Relaxed structures: Pnma GdGaO3(110) on P2/c ScNbO4(010)

1 cell of GdGaO3(110) on 2 of ScNbO4(010), with [001] along [001]; the film is strained by +2.9% and −3.9% in the plane and +1.0% along its normal. The learned potential PET-MAD placed the film on the substrate, for up to three pairs of terminations. DFT then relaxed up to 6 Å on each side of the interface, with the rest of the substrate held and the rest of the film rigid, and the same atoms of each slab alone.

The interface (18 Ga, 18 Gd, 16 Nb, 118 O and 16 Sc atoms), relaxed in r2SCAN+rVV10:
186
Lattice="0.1017 5.0879 0 -9.6353 0 0 0 0 56" pbc="T T F"
O -6.021 2.811 6.699
O -1.204 2.811 6.699
O -8.291 4.837 6.698
O -3.474 4.837 6.698
Sc -4.798 1.281 7.352
Sc 0.02 1.281 7.352
Nb -7.158 3.823 7.76
Nb -2.34 3.823 7.76
O -6.14 0.254 8.335
O -1.322 0.254 8.335
O -8.273 2.305 8.339
O -3.456 2.305 8.339
O -6.093 2.808 9.472
O -1.276 2.808 9.472
O -8.213 4.832 9.472
O -3.395 4.832 9.472
Nb -7.199 1.275 9.979
Nb -2.382 1.275 9.979
Sc -9.557 3.816 10.667
Sc -4.74 3.816 10.667
O -5.952 0.456 11.108
O -1.135 0.456 11.108
O -8.453 2.088 11.108
O -3.635 2.088 11.108
O -5.896 3.017 12.36
O -1.079 3.017 12.36
O -8.404 4.614 12.36
O -3.586 4.614 12.36
Sc -4.792 1.272 12.755
Sc 0.025 1.272 12.755
Nb -7.15 3.816 13.511
Nb -2.333 3.816 13.511
O -6.166 0.313 13.958
O -1.348 0.313 13.958
O -8.237 2.231 13.958
O -3.419 2.231 13.958
O -6.115 2.857 15.15
O -1.297 2.857 15.15
O -8.186 4.775 15.15
O -3.368 4.775 15.15
Nb -7.201 1.272 15.597
Nb -2.383 1.272 15.597
Sc -4.741 3.816 16.353
Sc 0.076 3.816 16.353
O -5.947 0.473 16.748
O -1.13 0.473 16.748
O -8.455 2.071 16.748
O -3.637 2.071 16.748
O -5.896 3.017 18.033
O -1.079 3.017 18.033
O -8.404 4.614 18.033
O -3.586 4.614 18.033
Sc -4.792 1.272 18.428
Sc 0.025 1.272 18.428
Nb -7.15 3.816 19.184
Nb -2.333 3.816 19.184
O -6.166 0.313 19.631
O -1.348 0.313 19.631
O -8.237 2.231 19.631
O -3.419 2.231 19.631
O -6.115 2.857 20.822
O -1.297 2.857 20.822
O -8.186 4.775 20.822
O -3.368 4.775 20.822
Nb -7.201 1.272 21.269
Nb -2.383 1.272 21.269
Sc -4.741 3.816 22.026
Sc 0.076 3.816 22.026
O -5.947 0.473 22.42
O -1.13 0.473 22.42
O -8.455 2.071 22.42
O -3.637 2.071 22.42
O -1.017 3.034 23.646
O -3.605 4.642 23.626
O -5.933 3.004 23.806
O -8.36 4.616 23.785
Sc -9.551 1.293 24.063
Sc -4.865 1.22 24.151
Nb -2.34 3.814 24.738
O -3.318 2.203 25.027
Nb -7.182 3.771 24.997
O -1.285 0.332 25.208
O -8.298 2.204 25.406
O -6.131 0.195 25.595
O -3.346 4.781 26.296
O -1.224 2.912 26.413
O -6.241 2.775 26.605
Nb -2.286 1.246 26.703
O -8.338 4.806 26.708
Nb -7.383 1.286 27.2
O -3.626 2.26 27.494
Sc -4.857 4.008 27.53
Sc -0.179 3.835 27.855
O -1.3 0.598 28.177
O -6.373 0.39 28.467
O -8.456 2.229 28.494
O -3.716 4.755 29.076
O -5.491 2.836 29.296
O -1.254 3.113 29.479
Gd -3.467 1.811 29.606
Ga -0.327 1.692 30.195
Ga -4.985 4.281 30.362
O -8.936 0.246 30.618
Gd -6.978 1.748 30.676
O -1.947 1.231 31.235
O -4.893 0.855 31.334
O -6.556 3.867 31.441
O -3.69 3.361 31.482
Gd -1.527 4.144 31.561
O -9.129 2.784 31.662
Ga -8.176 4.41 32.335
Ga -3.391 1.803 32.549
O -7.305 0.895 33.005
Gd -5.227 4.497 33.266
O -0.203 4.84 33.352
O -3.143 0.235 33.588
O -1.992 2.785 33.558
O -4.884 2.318 33.72
Gd -9.493 1.94 33.833
O -7.507 3.415 34.02
Ga -6.564 1.835 34.659
Ga -1.681 4.367 34.68
O -5.574 0.268 35.334
Gd -3.568 1.716 35.495
O -8.234 1.319 35.678
O -1.471 0.864 35.816
O -0.353 3.383 35.808
O -3.145 3.847 35.952
Gd -7.86 4.241 36.135
O -5.859 2.823 36.276
Ga -0.074 1.831 36.938
Ga -4.842 4.373 36.936
O -3.926 0.837 37.598
Gd -1.825 4.51 37.74
O -6.539 4.899 37.924
O -9.433 0.278 38.066
O -8.315 2.797 38.058
O -1.551 2.341 38.198
Gd -6.217 1.943 38.382
O -4.215 3.394 38.541
Ga -3.22 1.832 39.194
Ga -7.987 4.374 39.193
O -2.227 0.268 39.846
Gd -0.222 1.716 40.006
O -4.888 1.319 40.19
O -7.76 0.864 40.328
O -6.642 3.383 40.32
O -9.433 3.847 40.464
Gd -4.514 4.241 40.647
O -2.512 2.823 40.788
Ga -6.363 1.831 41.45
Ga -1.495 4.373 41.448
O -0.58 0.837 42.11
Gd -8.114 4.51 42.252
O -3.192 4.899 42.436
O -6.087 0.278 42.578
O -4.968 2.797 42.57
O -7.839 2.341 42.71
Gd -2.87 1.943 42.894
O -0.868 3.394 43.053
Ga -9.508 1.832 43.706
Ga -4.641 4.374 43.705
O -8.541 0.229 44.333
Gd -6.555 1.696 44.486
O -1.561 1.322 44.653
O -3.257 3.434 44.737
O -4.452 0.889 44.844
O -6.098 3.82 45.056
Gd -1.133 4.271 45.118
O -8.799 2.759 45.295
Ga -3.014 1.935 45.884
Ga -7.78 4.29 46.004
O -6.898 0.81 46.598
Gd -4.735 4.689 46.836
O -9.43 4.827 46.917
O -2.763 0.379 46.962
O -1.6 2.899 46.974
O -4.402 2.584 47.168
Gd -9.251 1.882 47.396
O -7.349 3.238 47.731
Ga -6.081 1.969 47.915
Ga -1.419 4.556 48.159
O -5.111 0.778 48.846
Gd -2.996 1.861 48.94
O -0.942 1.07 48.973
O -2.601 3.884 49.369

The strained slab of Pnma GdGaO3(110) alone (18 Ga, 18 Gd and 54 O atoms), relaxed in r2SCAN+rVV10:
90
Lattice="0.1017 5.0879 0 -9.6353 0 0 0 0 33.6" pbc="T T F"
O -3.687 4.81 6.629
Gd -3.442 1.809 6.979
O -5.513 2.601 6.972
O -1.32 2.889 7.094
Ga -4.933 4.189 7.809
Ga -0.365 1.704 8.04
O -8.782 0.398 8.249
Gd -6.851 1.755 8.567
O -2.033 1.128 8.816
O -4.836 0.752 8.972
O -3.718 3.271 9.019
O -6.563 3.941 9.021
Gd -1.628 4.074 9.121
O -9.168 2.841 9.353
Ga -8.202 4.437 9.973
Ga -3.44 1.719 10.086
O -7.303 0.876 10.696
Gd -5.217 4.461 10.86
O -0.245 4.876 10.934
O -2.026 2.763 11.143
O -3.166 0.211 11.214
O -4.911 2.285 11.3
Gd -9.534 1.946 11.489
O -7.521 3.406 11.626
Ga -6.569 1.819 12.293
Ga -1.704 4.36 12.263
O -5.582 0.258 12.942
Gd -3.577 1.706 13.102
O -8.243 1.309 13.286
O -1.479 0.853 13.424
O -0.362 3.373 13.416
O -3.153 3.837 13.559
Gd -7.869 4.231 13.743
O -5.867 2.813 13.884
Ga -0.082 1.821 14.546
Ga -4.85 4.363 14.544
O -3.935 0.827 15.206
Gd -1.834 4.5 15.348
O -6.547 4.889 15.531
O -9.442 0.268 15.673
O -8.323 2.787 15.666
O -1.559 2.331 15.806
Gd -6.225 1.933 15.989
O -4.223 3.384 16.149
Ga -3.228 1.822 16.802
Ga -7.996 4.364 16.801
O -2.236 0.258 17.454
Gd -0.23 1.706 17.614
O -4.896 1.309 17.797
O -7.768 0.853 17.936
O -6.651 3.373 17.927
O -9.441 3.837 18.071
Gd -4.522 4.231 18.255
O -2.52 2.813 18.396
Ga -6.371 1.821 19.057
Ga -1.503 4.363 19.056
O -0.588 0.827 19.718
Gd -8.122 4.5 19.86
O -3.2 4.889 20.043
O -6.095 0.268 20.185
O -4.976 2.787 20.178
O -7.848 2.331 20.317
Gd -2.878 1.933 20.501
O -0.876 3.384 20.661
Ga -9.517 1.822 21.313
Ga -4.649 4.364 21.312
O -8.549 0.219 21.941
Gd -6.564 1.686 22.093
O -1.569 1.312 22.261
O -3.265 3.424 22.344
O -4.46 0.879 22.452
O -6.107 3.81 22.664
Gd -1.141 4.261 22.726
O -8.807 2.748 22.903
Ga -3.022 1.925 23.491
Ga -7.789 4.28 23.612
O -6.906 0.8 24.206
Gd -4.744 4.679 24.444
O -9.439 4.817 24.525
O -2.771 0.369 24.569
O -1.608 2.889 24.582
O -4.41 2.574 24.776
Gd -9.259 1.872 25.003
O -7.357 3.228 25.339
Ga -6.09 1.959 25.522
Ga -1.427 4.546 25.766
O -5.119 0.767 26.453
Gd -3.004 1.851 26.548
O -0.951 1.06 26.581
O -2.609 3.874 26.976

The interface (18 Ga, 18 Gd, 16 Nb, 118 O and 16 Sc atoms), relaxed in r2SCAN+rVV10:
186
Lattice="0.1017 5.0879 0 -9.6353 0 0 0 0 56" pbc="T T F"
O -6.021 2.811 6.702
O -1.204 2.811 6.702
O -8.291 4.837 6.701
O -3.474 4.837 6.701
Sc -4.798 1.281 7.354
Sc 0.02 1.281 7.354
Nb -7.158 3.823 7.763
Nb -2.34 3.823 7.763
O -6.14 0.254 8.337
O -1.322 0.254 8.337
O -8.273 2.305 8.342
O -3.456 2.305 8.342
O -6.093 2.808 9.475
O -1.276 2.808 9.475
O -8.213 4.832 9.474
O -3.395 4.832 9.474
Nb -7.199 1.275 9.981
Nb -2.382 1.275 9.981
Sc -9.557 3.816 10.669
Sc -4.74 3.816 10.669
O -5.952 0.456 11.11
O -1.135 0.456 11.11
O -8.453 2.088 11.111
O -3.635 2.088 11.111
O -5.896 3.017 12.363
O -1.079 3.017 12.363
O -8.404 4.614 12.363
O -3.586 4.614 12.363
Sc -4.792 1.272 12.758
Sc 0.025 1.272 12.758
Nb -7.15 3.816 13.514
Nb -2.333 3.816 13.514
O -6.166 0.313 13.961
O -1.348 0.313 13.961
O -8.237 2.231 13.961
O -3.419 2.231 13.961
O -6.115 2.857 15.152
O -1.297 2.857 15.152
O -8.186 4.775 15.152
O -3.368 4.775 15.152
Nb -7.201 1.272 15.599
Nb -2.383 1.272 15.599
Sc -4.741 3.816 16.355
Sc 0.076 3.816 16.355
O -5.947 0.473 16.75
O -1.13 0.473 16.75
O -8.455 2.071 16.75
O -3.637 2.071 16.75
O -5.896 3.017 18.035
O -1.079 3.017 18.035
O -8.404 4.614 18.035
O -3.586 4.614 18.035
Sc -4.792 1.272 18.43
Sc 0.025 1.272 18.43
Nb -7.15 3.816 19.186
Nb -2.333 3.816 19.186
O -6.166 0.313 19.633
O -1.348 0.313 19.633
O -8.237 2.231 19.633
O -3.419 2.231 19.633
O -6.115 2.857 20.825
O -1.297 2.857 20.825
O -8.186 4.775 20.825
O -3.368 4.775 20.825
Nb -7.201 1.272 21.272
Nb -2.383 1.272 21.272
Sc -4.741 3.816 22.028
Sc 0.076 3.816 22.028
O -5.947 0.473 22.423
O -1.13 0.473 22.423
O -8.455 2.071 22.423
O -3.637 2.071 22.423
O -1.072 3.018 23.669
O -8.377 4.614 23.732
O -3.626 4.606 23.668
O -5.91 3.008 23.763
Sc -9.585 1.29 24.096
Sc -4.812 1.256 24.085
Nb -2.311 3.86 24.801
Nb -7.156 3.829 24.924
O -1.455 0.389 25.11
O -3.479 2.265 25.263
O -6.128 0.306 25.379
O -8.231 2.235 25.392
O -1.327 2.92 26.401
O -8.164 4.744 26.502
O -3.471 4.827 26.462
O -6.05 2.834 26.692
Nb -2.495 1.385 26.818
Nb -7.154 1.264 27.005
O -1.162 0.37 27.629
Sc -9.451 3.634 27.673
Sc -4.622 3.955 27.836
O -8.355 1.982 28.176
O -3.514 2.136 28.212
O -6.22 0.302 28.441
O -8.703 4.495 29.364
O -1.174 2.972 29.451
O -3.592 4.529 29.528
Gd -1.407 0.213 29.76
Ga -7.39 0.353 30.011
Ga -3.026 2.899 30.315
O -4.713 2.427 31.117
O -7.522 1.853 31.18
O -2.312 1.461 31.26
Gd -9.445 2.954 31.265
O -6.505 4.558 31.446
O -9.615 0.077 31.618
Gd -4.41 0.269 31.686
O -2.316 4.016 31.855
Ga -6.139 2.89 32.296
Ga -1.479 0.458 32.75
Gd -8.018 0.505 33.248
O -0.458 2.008 33.25
O -3.16 0.861 33.615
O -5.915 1.397 33.562
O -7.759 3.37 33.603
O -4.871 3.913 33.595
Gd -2.762 3.058 33.934
O -0.705 4.49 34.174
Ga -4.644 0.379 34.755
Ga -9.382 2.922 34.786
O -8.412 1.371 35.401
Gd -6.406 2.82 35.561
O -1.437 2.422 35.745
O -4.309 1.967 35.883
O -3.191 4.486 35.874
O -5.983 4.95 36.018
Gd -1.165 0.257 36.202
O -8.697 3.926 36.343
Ga -7.781 0.389 37.003
Ga -2.912 2.935 37.004
O -6.764 1.941 37.665
Gd -4.765 0.525 37.806
O -9.478 0.915 37.99
O -2.636 1.381 38.132
O -1.517 3.9 38.125
O -4.389 3.444 38.264
Gd -9.055 3.047 38.448
O -7.053 4.497 38.608
Ga -1.292 0.39 39.259
Ga -6.058 2.935 39.26
O -5.065 1.371 39.913
Gd -3.06 2.82 40.073
O -7.726 2.422 40.256
O -0.963 1.967 40.395
O -9.48 4.486 40.386
O -2.636 4.95 40.53
Gd -7.453 0.257 40.714
O -5.35 3.926 40.855
Ga -4.435 0.389 41.515
Ga -9.201 2.935 41.516
O -3.417 1.941 42.176
Gd -1.418 0.525 42.318
O -6.132 0.915 42.502
O -8.925 1.381 42.644
O -7.806 3.9 42.636
O -1.042 3.444 42.776
Gd -5.708 3.047 42.96
O -3.706 4.497 43.12
Ga -7.58 0.39 43.771
Ga -2.711 2.935 43.772
O -1.721 1.392 44.337
Gd -9.304 2.834 44.524
O -4.425 2.412 44.73
O -7.246 1.932 44.939
O -6.17 4.453 44.913
O -8.962 4.967 45.002
Gd -4.184 0.268 45.139
O -2.062 3.97 45.331
Ga -1.121 0.435 45.889
Ga -5.881 2.923 46.167
O -0.166 2.002 46.541
Gd -7.752 0.463 46.85
O -2.794 1.073 46.886
O -5.599 1.252 47.139
O -4.417 3.886 47.066
O -7.414 3.431 47.332
Gd -2.309 3.174 47.423
O -0.424 4.542 47.495
Ga -4.235 0.403 48.033
Ga -9.001 2.783 48.107
O -8.454 1.12 48.849
O -0.944 2.696 49.234
O -2.937 4.984 49.275
Gd -0.891 0.469 49.362

The strained slab of Pnma GdGaO3(110) alone (18 Ga, 18 Gd and 54 O atoms), relaxed in r2SCAN+rVV10:
90
Lattice="0.1017 5.0879 0 -9.6353 0 0 0 0 33.6" pbc="T T F"
Gd -1.705 0.302 6.624
O -9.159 0.79 6.709
O -1.551 3.101 6.764
O -3.684 4.677 7.154
Ga -3.119 3.038 7.904
Ga -7.987 0.342 7.982
O -2.109 1.298 8.531
Gd -0.186 2.678 8.618
O -4.705 2.429 8.721
O -7.692 1.937 8.949
O -6.558 4.565 8.902
O -9.359 4.811 9.12
Gd -4.486 0.272 9.174
O -2.304 3.838 9.458
Ga -6.25 2.905 9.877
Ga -1.479 0.312 10.147
O -0.46 1.867 10.719
Gd -8.06 0.47 10.9
O -3.161 0.827 11.051
O -5.944 1.376 11.119
O -4.916 3.899 11.118
O -7.725 3.382 11.284
Gd -2.822 2.998 11.513
O -0.742 4.434 11.685
Ga -4.663 0.358 12.265
Ga -9.402 2.897 12.286
O -8.43 1.345 12.941
Gd -6.425 2.793 13.101
O -1.455 2.396 13.285
O -4.327 1.941 13.423
O -3.21 4.46 13.415
O -6.001 4.924 13.559
Gd -1.183 0.23 13.742
O -8.715 3.9 13.883
Ga -7.8 0.363 14.543
Ga -2.93 2.908 14.545
O -6.782 1.914 15.205
Gd -4.783 0.499 15.347
O -9.497 0.889 15.531
O -2.654 1.355 15.673
O -1.536 3.874 15.665
O -4.407 3.418 15.805
Gd -9.073 3.02 15.989
O -7.071 4.471 16.148
Ga -1.31 0.363 16.8
Ga -6.076 2.909 16.801
O -5.084 1.345 17.453
Gd -3.078 2.793 17.613
O -7.744 2.396 17.797
O -0.981 1.941 17.935
O -9.498 4.46 17.927
O -2.654 4.924 18.071
Gd -7.472 0.23 18.254
O -5.368 3.9 18.395
Ga -4.453 0.363 19.055
Ga -9.219 2.908 19.057
O -3.436 1.914 19.717
Gd -1.437 0.499 19.859
O -6.15 0.889 20.043
O -8.943 1.355 20.185
O -7.824 3.874 20.177
O -1.06 3.418 20.317
Gd -5.726 3.02 20.501
O -3.724 4.471 20.66
Ga -7.598 0.363 21.312
Ga -2.729 2.909 21.313
O -1.739 1.366 21.878
Gd -9.322 2.807 22.064
O -4.444 2.386 22.27
O -7.264 1.906 22.479
O -6.189 4.427 22.453
O -8.98 4.941 22.543
Gd -4.203 0.241 22.68
O -2.081 3.944 22.872
Ga -1.139 0.409 23.429
Ga -5.899 2.897 23.707
O -0.184 1.976 24.081
Gd -7.77 0.437 24.391
O -2.812 1.047 24.427
O -4.436 3.86 24.607
O -5.618 1.226 24.68
O -7.432 3.405 24.873
Gd -2.327 3.148 24.964
O -0.442 4.516 25.036
Ga -4.254 0.377 25.574
Ga -9.019 2.757 25.648
O -8.472 1.094 26.389
O -0.962 2.67 26.775
O -2.955 4.958 26.816
Gd -0.91 0.443 26.902
